Relaxed structures from a DFT study of these cases:
- (tert-butyl)phosphine adsorbed on Si(100)-(2×1), with one Cl on each dimer atom
- the reaction Cl* + PH2(tBu) → PH(tBu)* + HCl (PH2(tBu) = (tert-butyl)phosphine) on Si(100)-(2×1), with one Cl on each dimer atom
- the reaction PH2(tBu) → PH(tBu)* + H* (opening one of the surface's Si-Si bonds; PH2(tBu) = (tert-butyl)phosphine) on Si(100)-(2×1), with one Cl on each dimer atom

They can include metastable forms and reference structures, such as a clean host or a free molecule. Learned potentials proposed many of the starting structures, and made any amorphous part.

A slab (C4Cl8H27PSi56), relaxed in r2SCAN+rVV10 with the first 32 atoms held:
96
Lattice="10.8715 0 0 0 10.8715 0 0 0 30" pbc="T T F"
H 0.805 0.805 6.004
H 6.24 0.804 6
H 1.913 1.913 6.004
H 7.35 1.914 6
H 3.523 3.523 6.004
H 8.958 3.522 6
H 4.63 4.63 6.004
H 10.068 4.632 6
H 0.804 6.24 6
H 6.241 6.241 6.004
H 7.348 7.348 6.004
H 1.914 7.35 6
H 3.522 8.958 6
H 8.959 8.959 6.004
H 4.632 10.068 6
H 10.066 10.066 6.004
Si 0 0 6.927
Si 5.436 0 6.927
Si 2.718 2.718 6.927
Si 8.154 2.718 6.927
Si 0 5.436 6.927
Si 5.436 5.436 6.927
Si 2.718 8.154 6.927
Si 8.154 8.154 6.927
Si 4.077 1.359 8.286
Si 9.513 1.359 8.286
Si 1.359 4.077 8.286
Si 6.795 4.077 8.286
Si 4.077 6.795 8.286
Si 9.513 6.795 8.286
Si 1.359 9.513 8.286
Si 6.795 9.513 8.286
Si 8.132 0.022 9.643
Si 5.458 2.696 9.642
Si 10.85 2.74 9.643
Si 8.175 5.415 9.642
Si 2.696 5.458 9.642
Si 0.022 8.133 9.643
Si 5.414 8.176 9.643
Si 2.74 10.849 9.642
Si 1.358 1.357 10.921
Si 4.078 4.077 10.921
Si 6.795 6.795 10.923
Si 9.512 9.513 10.924
Si 6.795 1.359 11.078
Si 9.512 4.077 11.077
Si 1.359 6.796 11.076
Si 4.077 9.514 11.077
Si 0 0 12.246
Si 2.718 2.716 12.24
Si 5.436 5.436 12.245
Si 8.153 8.154 12.246
Si 5.436 0.001 12.475
Si 8.153 2.718 12.475
Si -0.001 5.437 12.471
Si 2.718 8.155 12.474
Si 9.579 1.295 13.727
Si 4.012 1.427 13.723
Si 1.425 4.011 13.716
Si 6.729 4.143 13.727
Si 4.142 6.731 13.723
Si 9.449 6.861 13.726
Si 6.86 9.448 13.728
Si 1.294 9.579 13.727
Si 2.214 0.509 14.933
Si 0.503 2.22 14.938
Si 4.928 3.227 14.938
Si 3.216 4.935 14.93
Si 7.653 5.939 14.94
Si 5.941 7.647 14.937
Si 10.369 8.656 14.942
Si 8.659 10.368 14.939
Cl 2.714 0.015 16.869
Cl 0.013 2.72 16.872
Cl 5.418 2.738 16.878
Cl 2.675 5.423 16.855
Cl 8.15 5.446 16.876
Cl 5.441 8.131 16.878
Cl 10.865 8.149 16.875
Cl 8.159 10.865 16.874
H 2.781 8.121 18.401
H 4.085 6.141 19.345
C 2.758 8.549 19.405
H 1.872 9.183 19.482
H 3.64 9.189 19.517
P 1.281 6.359 20.156
C 4.022 6.598 20.335
H 4.914 7.217 20.475
C 2.766 7.462 20.481
H 0.281 7.274 20.585
H 4.047 5.8 21.081
H 1.289 5.665 21.397
C 2.73 8.1 21.867
H 1.841 8.72 21.996
H 3.609 8.738 22.009
H 2.734 7.343 22.654

A slab (C4Cl8H27PSi56), relaxed in r2SCAN+rVV10 with the first 32 atoms held:
96
Lattice="10.8715 0 0 0 10.8715 0 0 0 30" pbc="T T F"
H 0.805 0.805 6.004
H 6.24 0.804 6
H 1.913 1.913 6.004
H 7.35 1.914 6
H 3.523 3.523 6.004
H 8.958 3.522 6
H 4.63 4.63 6.004
H 10.068 4.632 6
H 0.804 6.24 6
H 6.241 6.241 6.004
H 7.348 7.348 6.004
H 1.914 7.35 6
H 3.522 8.958 6
H 8.959 8.959 6.004
H 4.632 10.068 6
H 10.066 10.066 6.004
Si 0 0 6.927
Si 5.436 0 6.927
Si 2.718 2.718 6.927
Si 8.154 2.718 6.927
Si 0 5.436 6.927
Si 5.436 5.436 6.927
Si 2.718 8.154 6.927
Si 8.154 8.154 6.927
Si 4.077 1.359 8.286
Si 9.513 1.359 8.286
Si 1.359 4.077 8.286
Si 6.795 4.077 8.286
Si 4.077 6.795 8.286
Si 9.513 6.795 8.286
Si 1.359 9.513 8.286
Si 6.795 9.513 8.286
Si 8.132 0.023 9.643
Si 5.458 2.696 9.641
Si 10.85 2.74 9.644
Si 8.176 5.414 9.643
Si 2.696 5.458 9.643
Si 0.022 8.132 9.642
Si 5.414 8.176 9.643
Si 2.739 10.851 9.643
Si 1.358 1.359 10.924
Si 4.077 4.075 10.921
Si 6.795 6.794 10.922
Si 9.514 9.513 10.922
Si 6.795 1.361 11.077
Si 9.512 4.077 11.078
Si 1.357 6.795 11.076
Si 4.076 9.514 11.077
Si 0 0 12.247
Si 2.718 2.718 12.246
Si 5.436 5.433 12.241
Si 8.156 8.154 12.242
Si 5.435 0.003 12.472
Si 8.153 2.719 12.477
Si -0.001 5.436 12.475
Si 2.715 8.155 12.471
Si 9.578 1.294 13.728
Si 4.01 1.425 13.728
Si 1.424 4.012 13.725
Si 6.729 4.144 13.728
Si 4.14 6.727 13.714
Si 9.447 6.862 13.727
Si 6.862 9.45 13.717
Si 1.294 9.579 13.727
Si 2.215 0.503 14.944
Si 0.504 2.215 14.939
Si 4.93 3.224 14.939
Si 3.22 4.937 14.938
Si 7.644 5.948 14.937
Si 5.932 7.657 14.923
Si 10.369 8.657 14.941
Si 8.656 10.366 14.938
Cl 5.389 8.16 16.843
Cl 2.708 0.002 16.878
Cl 0.003 2.717 16.873
Cl 5.427 2.727 16.876
Cl 2.722 5.446 16.869
Cl 8.133 5.469 16.882
Cl 10.868 8.162 16.876
Cl 8.15 10.855 16.874
H 5.435 5.566 18.535
H 6.711 7.612 19.364
C 5.425 5.199 19.563
H 4.557 4.545 19.679
H 6.324 4.592 19.709
P 3.9 7.406 20.181
C 6.643 7.226 20.383
C 5.403 6.348 20.572
H 7.544 6.638 20.579
H 2.913 6.499 20.656
H 6.641 8.075 21.072
H 3.892 8.163 21.384
C 5.372 5.794 21.995
H 4.494 5.167 22.159
H 6.262 5.181 22.176
H 5.36 6.597 22.734

A slab (C4Cl8H27PSi56), relaxed in r2SCAN+rVV10 with the first 32 atoms held:
96
Lattice="10.8715 0 0 0 10.8715 0 0 0 30" pbc="T T F"
H 0.805 0.805 6.004
H 6.24 0.804 6
H 1.913 1.913 6.004
H 7.35 1.914 6
H 3.523 3.523 6.004
H 8.958 3.522 6
H 4.63 4.63 6.004
H 10.068 4.632 6
H 0.804 6.24 6
H 6.241 6.241 6.004
H 7.348 7.348 6.004
H 1.914 7.35 6
H 3.522 8.958 6
H 8.959 8.959 6.004
H 4.632 10.068 6
H 10.066 10.066 6.004
Si 0 0 6.927
Si 5.436 0 6.927
Si 2.718 2.718 6.927
Si 8.154 2.718 6.927
Si 0 5.436 6.927
Si 5.436 5.436 6.927
Si 2.718 8.154 6.927
Si 8.154 8.154 6.927
Si 4.077 1.359 8.286
Si 9.513 1.359 8.286
Si 1.359 4.077 8.286
Si 6.795 4.077 8.286
Si 4.077 6.795 8.286
Si 9.513 6.795 8.286
Si 1.359 9.513 8.286
Si 6.795 9.513 8.286
Si 8.132 0.022 9.643
Si 5.458 2.697 9.643
Si 10.85 2.74 9.642
Si 8.176 5.414 9.642
Si 2.697 5.457 9.643
Si 0.022 8.132 9.643
Si 5.414 8.176 9.642
Si 2.74 10.85 9.643
Si 1.359 1.36 10.921
Si 4.077 4.077 10.924
Si 6.794 6.795 10.921
Si 9.513 9.514 10.922
Si 6.795 1.359 11.078
Si 9.513 4.076 11.076
Si 1.36 6.795 11.077
Si 4.077 9.513 11.077
Si 0 0.002 12.244
Si 2.718 2.717 12.245
Si 5.436 5.437 12.246
Si 8.152 8.154 12.241
Si 5.435 0 12.474
Si 8.154 2.719 12.474
Si 0.001 5.435 12.472
Si 2.719 8.153 12.474
Si 9.579 1.295 13.726
Si 4.01 1.423 13.726
Si 1.425 4.011 13.724
Si 6.73 4.143 13.726
Si 4.143 6.729 13.727
Si 9.445 6.858 13.718
Si 6.859 9.447 13.724
Si 1.296 9.581 13.722
Si 2.214 0.504 14.942
Si 0.504 2.215 14.94
Si 4.934 3.219 14.937
Si 3.223 4.929 14.936
Si 7.651 5.94 14.938
Si 5.941 7.651 14.94
Si 10.366 8.658 14.923
Si 8.657 10.369 14.935
Cl 2.709 0.002 16.876
Cl 0.009 2.717 16.875
Cl 5.43 2.722 16.872
Cl 2.73 5.423 16.874
Cl 8.155 5.446 16.873
Cl 5.451 8.156 16.875
Cl 10.86 8.153 16.859
Cl 8.17 10.856 16.875
H 2.569 8.086 18.422
H 0.745 6.462 19.126
H 3.844 6.99 19.615
P 3.158 8.232 19.706
H 0.279 8.932 19.679
H 1.834 5.523 20.152
C 1.099 6.331 20.151
C 1.691 7.624 20.709
C 0.638 8.734 20.691
H 0.247 6.012 20.762
H 1.034 9.667 21.098
H 10.648 8.439 21.298
C 2.179 7.397 22.141
H 2.943 6.617 22.183
H 2.599 8.308 22.57
H 1.343 7.08 22.771

A slab (C4Cl8H27PSi56), relaxed in r2SCAN+rVV10 with the first 32 atoms held:
96
Lattice="10.8715 0 0 0 10.8715 0 0 0 30" pbc="T T F"
H 0.805 0.805 6.004
H 6.24 0.804 6
H 1.913 1.913 6.004
H 7.35 1.914 6
H 3.523 3.523 6.004
H 8.958 3.522 6
H 4.63 4.63 6.004
H 10.068 4.632 6
H 0.804 6.24 6
H 6.241 6.241 6.004
H 7.348 7.348 6.004
H 1.914 7.35 6
H 3.522 8.958 6
H 8.959 8.959 6.004
H 4.632 10.068 6
H 10.066 10.066 6.004
Si 0 0 6.927
Si 5.436 0 6.927
Si 2.718 2.718 6.927
Si 8.154 2.718 6.927
Si 0 5.436 6.927
Si 5.436 5.436 6.927
Si 2.718 8.154 6.927
Si 8.154 8.154 6.927
Si 4.077 1.359 8.286
Si 9.513 1.359 8.286
Si 1.359 4.077 8.286
Si 6.795 4.077 8.286
Si 4.077 6.795 8.286
Si 9.513 6.795 8.286
Si 1.359 9.513 8.286
Si 6.795 9.513 8.286
Si 8.132 0.022 9.643
Si 5.458 2.696 9.643
Si 10.85 2.739 9.642
Si 8.175 5.414 9.643
Si 2.697 5.457 9.643
Si 0.022 8.132 9.643
Si 5.414 8.176 9.642
Si 2.74 10.85 9.643
Si 1.359 1.359 10.923
Si 4.077 4.076 10.924
Si 6.792 6.794 10.921
Si 9.513 9.513 10.922
Si 6.795 1.359 11.078
Si 9.512 4.075 11.076
Si 1.36 6.795 11.076
Si 4.078 9.513 11.077
Si 0 0 12.245
Si 2.717 2.717 12.246
Si 5.436 5.435 12.246
Si 8.151 8.153 12.24
Si 5.436 0 12.475
Si 8.154 2.717 12.475
Si 0.001 5.434 12.471
Si 2.719 8.153 12.474
Si 9.578 1.293 13.727
Si 4.011 1.423 13.728
Si 1.424 4.012 13.725
Si 6.73 4.142 13.726
Si 4.142 6.729 13.727
Si 9.445 6.859 13.715
Si 6.862 9.447 13.724
Si 1.294 9.578 13.723
Si 2.211 0.504 14.938
Si 0.502 2.217 14.941
Si 4.932 3.222 14.939
Si 3.221 4.932 14.94
Si 7.654 5.939 14.938
Si 5.943 7.649 14.935
Si 10.37 8.651 14.929
Si 8.662 10.364 14.937
Cl 2.695 0.002 16.878
Cl 0.011 2.715 16.876
Cl 5.428 2.724 16.875
Cl 2.712 5.425 16.873
Cl 8.156 5.447 16.872
Cl 5.446 8.148 16.871
Cl 10.858 8.108 16.854
Cl 8.173 10.853 16.878
H 2.642 8.202 18.413
C 3.072 8.147 19.416
H 0.617 9.398 19.417
H 3.731 7.276 19.453
H 3.688 9.039 19.567
P 0.924 6.576 20.106
C 1.085 9.312 20.399
H 1.855 5.585 20.522
C 1.986 8.077 20.492
H 1.68 10.215 20.566
H 0.296 9.287 21.153
H 0.213 6.536 21.337
C 2.628 8.004 21.875
H 3.279 7.133 21.965
H 3.234 8.899 22.056
H 1.873 7.945 22.662

A slab (C4Cl8H27PSi56), relaxed in r2SCAN+rVV10 with the first 32 atoms held:
96
Lattice="10.8715 0 0 0 10.8715 0 0 0 30" pbc="T T F"
H 0.805 0.805 6.004
H 6.24 0.804 6
H 1.913 1.913 6.004
H 7.35 1.914 6
H 3.523 3.523 6.004
H 8.958 3.522 6
H 4.63 4.63 6.004
H 10.068 4.632 6
H 0.804 6.24 6
H 6.241 6.241 6.004
H 7.348 7.348 6.004
H 1.914 7.35 6
H 3.522 8.958 6
H 8.959 8.959 6.004
H 4.632 10.068 6
H 10.066 10.066 6.004
Si 0 0 6.927
Si 5.436 0 6.927
Si 2.718 2.718 6.927
Si 8.154 2.718 6.927
Si 0 5.436 6.927
Si 5.436 5.436 6.927
Si 2.718 8.154 6.927
Si 8.154 8.154 6.927
Si 4.077 1.359 8.286
Si 9.513 1.359 8.286
Si 1.359 4.077 8.286
Si 6.795 4.077 8.286
Si 4.077 6.795 8.286
Si 9.513 6.795 8.286
Si 1.359 9.513 8.286
Si 6.795 9.513 8.286
Si 8.132 0.022 9.643
Si 5.458 2.696 9.643
Si 10.85 2.74 9.642
Si 8.176 5.414 9.643
Si 2.697 5.458 9.642
Si 0.022 8.132 9.643
Si 5.414 8.176 9.642
Si 2.74 10.85 9.643
Si 1.359 1.36 10.923
Si 4.077 4.078 10.923
Si 6.793 6.795 10.921
Si 9.512 9.513 10.922
Si 6.796 1.359 11.078
Si 9.513 4.075 11.077
Si 1.36 6.794 11.077
Si 4.078 9.512 11.077
Si -0.001 0.001 12.244
Si 2.717 2.72 12.245
Si 5.436 5.436 12.246
Si 8.15 8.155 12.242
Si 5.437 0 12.474
Si 8.154 2.718 12.476
Si 0.001 5.433 12.473
Si 2.72 8.152 12.473
Si 9.579 1.294 13.728
Si 4.012 1.425 13.721
Si 1.424 4.011 13.73
Si 6.73 4.142 13.726
Si 4.143 6.729 13.728
Si 9.444 6.857 13.717
Si 6.859 9.446 13.727
Si 1.297 9.579 13.719
Si 2.219 0.502 14.934
Si 0.507 2.211 14.941
Si 4.933 3.22 14.939
Si 3.223 4.932 14.942
Si 7.65 5.94 14.939
Si 5.939 7.651 14.944
Si 10.368 8.654 14.92
Si 8.66 10.365 14.938
Cl 2.731 -0.001 16.863
Cl 0.019 2.694 16.883
Cl 5.432 2.717 16.871
Cl 2.731 5.43 16.879
Cl 8.155 5.442 16.872
Cl 10.867 8.136 16.853
Cl 5.438 8.155 16.875
Cl 8.18 10.846 16.882
H 2.454 8.057 18.544
H 0.57 10.015 19.076
H 0.234 7.549 19.703
P 3.105 8.579 19.694
H 1.597 0.173 20.081
C 0.909 10.196 20.098
H 3.366 7.287 20.229
C 0.575 7.79 20.711
C 1.565 8.952 20.704
H 0.037 10.48 20.694
H 1.02 6.891 21.14
H 10.566 8.05 21.309
C 2.024 9.255 22.132
H 2.73 10.087 22.158
H 2.503 8.387 22.59
H 1.16 9.524 22.748

A slab (C4Cl8H27PSi56), relaxed in r2SCAN+rVV10 with the first 32 atoms held:
96
Lattice="10.8715 0 0 0 10.8715 0 0 0 30" pbc="T T F"
H 0.805 0.805 6.004
H 6.24 0.804 6
H 1.913 1.913 6.004
H 7.35 1.914 6
H 3.523 3.523 6.004
H 8.958 3.522 6
H 4.63 4.63 6.004
H 10.068 4.632 6
H 0.804 6.24 6
H 6.241 6.241 6.004
H 7.348 7.348 6.004
H 1.914 7.35 6
H 3.522 8.958 6
H 8.959 8.959 6.004
H 4.632 10.068 6
H 10.066 10.066 6.004
Si 0 0 6.927
Si 5.436 0 6.927
Si 2.718 2.718 6.927
Si 8.154 2.718 6.927
Si 0 5.436 6.927
Si 5.436 5.436 6.927
Si 2.718 8.154 6.927
Si 8.154 8.154 6.927
Si 4.077 1.359 8.286
Si 9.513 1.359 8.286
Si 1.359 4.077 8.286
Si 6.795 4.077 8.286
Si 4.077 6.795 8.286
Si 9.513 6.795 8.286
Si 1.359 9.513 8.286
Si 6.795 9.513 8.286
Si 8.133 0.022 9.644
Si 5.458 2.696 9.642
Si 10.849 2.74 9.642
Si 8.176 5.415 9.642
Si 2.696 5.458 9.642
Si 0.021 8.133 9.643
Si 5.414 8.176 9.643
Si 2.739 10.85 9.642
Si 1.357 1.357 10.921
Si 4.077 4.077 10.921
Si 6.796 6.796 10.922
Si 9.513 9.513 10.925
Si 6.795 1.359 11.078
Si 9.512 4.077 11.077
Si 1.358 6.796 11.077
Si 4.077 9.513 11.077
Si 0 0 12.248
Si 2.717 2.716 12.239
Si 5.438 5.435 12.241
Si 8.153 8.154 12.247
Si 5.435 0 12.474
Si 8.154 2.718 12.475
Si 10.87 5.437 12.472
Si 2.717 8.156 12.473
Si 9.578 1.295 13.728
Si 4.009 1.425 13.721
Si 1.422 4.009 13.717
Si 6.729 4.143 13.724
Si 4.144 6.731 13.718
Si 9.447 6.861 13.727
Si 6.859 9.447 13.728
Si 1.294 9.579 13.73
Si 2.216 0.505 14.942
Si 0.506 2.216 14.94
Si 4.931 3.22 14.934
Si 3.22 4.932 14.922
Si 7.649 5.939 14.938
Si 5.937 7.649 14.939
Si 10.368 8.658 14.941
Si 8.656 10.369 14.94
Cl 2.698 5.449 16.848
Cl 2.716 0.022 16.879
Cl 0.018 2.718 16.876
Cl 5.418 2.708 16.866
Cl 8.141 5.442 16.875
Cl 5.435 8.136 16.876
Cl 10.862 8.164 16.878
Cl 8.157 10.866 16.874
H 5.197 5.309 18.579
H 3.075 3.591 19.214
H 6.442 4.488 19.527
C 5.658 5.248 19.567
H 3.041 6.093 19.71
H 6.132 6.214 19.772
P 3.927 3.225 20.291
C 4.624 4.934 20.651
C 3.549 6.018 20.673
H 4.003 6.992 20.889
H 2.871 3.266 21.243
H 2.798 5.817 21.438
H 6.092 4.091 22.027
C 5.315 4.858 22.015
H 5.786 5.818 22.244
H 4.603 4.635 22.812

A slab (Cl8H16Si56), relaxed in r2SCAN+rVV10 with the first 32 atoms held:
80
Lattice="10.8715 0 0 0 10.8715 0 0 0 30" pbc="T T F"
H 0.805 0.805 6.004
H 6.24 0.804 6
H 1.913 1.913 6.004
H 7.35 1.914 6
H 3.523 3.523 6.004
H 8.958 3.522 6
H 4.63 4.63 6.004
H 10.068 4.632 6
H 0.804 6.24 6
H 6.241 6.241 6.004
H 1.914 7.35 6
H 7.348 7.348 6.004
H 3.522 8.958 6
H 8.959 8.959 6.004
H 4.632 10.068 6
H 10.066 10.066 6.004
Si 0 0 6.927
Si 5.436 0 6.927
Si 2.718 2.718 6.927
Si 8.154 2.718 6.927
Si 0 5.436 6.927
Si 5.436 5.436 6.927
Si 2.718 8.154 6.927
Si 8.154 8.154 6.927
Si 4.077 1.359 8.286
Si 9.513 1.359 8.286
Si 1.359 4.077 8.286
Si 6.795 4.077 8.286
Si 4.077 6.795 8.286
Si 9.513 6.795 8.286
Si 1.359 9.513 8.286
Si 6.795 9.513 8.286
Si 5.46 2.707 9.649
Si 10.839 2.743 9.631
Si 2.657 5.494 9.6
Si 0.011 8.145 9.638
Si 2.752 10.845 9.63
Si 8.134 0.045 9.652
Si 8.182 5.394 9.665
Si 5.453 8.111 9.679
Si 3.987 4.081 10.833
Si 1.313 1.324 10.879
Si 9.49 9.502 10.926
Si 6.779 6.663 11.036
Si 4.136 9.53 11.039
Si 6.848 1.426 11.112
Si 9.54 4.078 11.104
Si 1.367 6.833 11.067
Si 2.658 2.705 12.148
Si 0 10.856 12.245
Si 5.257 5.307 12.318
Si 8.158 8.125 12.256
Si 5.508 0.016 12.433
Si 2.742 8.231 12.417
Si 0.036 5.455 12.466
Si 8.25 2.733 12.587
Si 4.136 1.558 13.562
Si 1.473 4.036 13.698
Si 4.12 6.834 13.681
Si 9.547 6.923 13.719
Si 6.928 9.482 13.736
Si 1.421 9.685 13.684
Si 9.675 1.273 13.795
Si 5.061 3.662 14.14
Si 7.292 3.838 14.511
Si 2.407 0.627 14.876
Si 3.271 5.027 14.879
Si 5.955 7.683 14.89
Si 10.551 8.69 14.903
Si 0.63 2.237 14.956
Si 8.772 10.309 14.982
Si 7.786 6.099 15.051
Cl 7.893 2.75 16.17
Cl 2.964 0.096 16.786
Cl 0.312 8.139 16.784
Cl 5.343 8.145 16.802
Cl 0.302 2.666 16.941
Cl 2.931 5.208 16.895
Cl 8.323 10.487 16.985
Cl 8.275 6.079 17.053

A slab (C4Cl7H26PSi56), relaxed in r2SCAN+rVV10 with the first 32 atoms held:
94
Lattice="10.8715 0 0 0 10.8715 0 0 0 30" pbc="T T F"
H 0.805 0.805 6.004
H 6.24 0.804 6
H 1.913 1.913 6.004
H 7.35 1.914 6
H 3.523 3.523 6.004
H 8.958 3.522 6
H 4.63 4.63 6.004
H 10.068 4.632 6
H 0.804 6.24 6
H 6.241 6.241 6.004
H 1.914 7.35 6
H 7.348 7.348 6.004
H 3.522 8.958 6
H 8.959 8.959 6.004
H 4.632 10.068 6
H 10.066 10.066 6.004
Si 0 0 6.927
Si 5.436 0 6.927
Si 2.718 2.718 6.927
Si 8.154 2.718 6.927
Si 0 5.436 6.927
Si 5.436 5.436 6.927
Si 2.718 8.154 6.927
Si 8.154 8.154 6.927
Si 4.077 1.359 8.286
Si 9.513 1.359 8.286
Si 1.359 4.077 8.286
Si 6.795 4.077 8.286
Si 4.077 6.795 8.286
Si 9.513 6.795 8.286
Si 1.359 9.513 8.286
Si 6.795 9.513 8.286
Si 8.127 0.026 9.64
Si 5.459 2.694 9.644
Si 10.847 2.739 9.646
Si 8.177 5.413 9.641
Si 2.7 5.452 9.639
Si 0.022 8.132 9.642
Si 5.413 8.181 9.644
Si 2.739 10.85 9.643
Si 1.358 1.358 10.924
Si 4.078 4.073 10.924
Si 6.797 6.797 10.914
Si 9.508 9.518 10.913
Si 6.795 1.36 11.085
Si 9.502 4.069 11.084
Si 1.363 6.788 11.068
Si 4.083 9.524 11.083
Si 10.859 0.004 12.239
Si 2.728 2.704 12.249
Si 5.448 5.433 12.233
Si 8.153 8.16 12.233
Si 5.433 0.018 12.496
Si 8.135 2.722 12.498
Si 0.008 5.423 12.461
Si 2.727 8.146 12.458
Si 9.572 1.294 13.74
Si 1.43 3.995 13.716
Si 6.682 4.135 13.749
Si 4.156 6.722 13.704
Si 9.457 6.856 13.693
Si 6.862 9.448 13.727
Si 1.296 9.57 13.69
Si 4.03 1.465 13.767
Si 2.221 0.478 14.91
Si 0.515 2.198 14.943
Si 3.2 4.957 14.932
Si 7.669 5.933 14.903
Si 5.952 7.639 14.927
Si 10.382 8.642 14.91
Si 8.678 10.34 14.935
Si 4.932 3.233 15.081
Cl 2.454 5.739 16.7
Cl 8.271 5.468 16.823
Cl 2.664 10.69 16.82
H 5.251 1.211 16.948
Cl 0.037 2.68 16.892
Cl 5.465 8.123 16.877
Cl 10.826 8.183 16.867
Cl 8.269 10.709 16.92
P 5.91 2.469 16.994
H 3.023 3.254 17.639
H 4.964 5.201 17.767
C 3.524 2.864 18.524
C 5.022 3.146 18.519
H 3.324 1.794 18.579
C 5.31 4.64 18.636
H 6.375 4.832 18.759
H 3.065 3.343 19.395
H 4.788 5.041 19.51
H 5.509 1.329 19.635
C 5.678 2.407 19.693
H 6.753 2.587 19.732
H 5.238 2.765 20.628
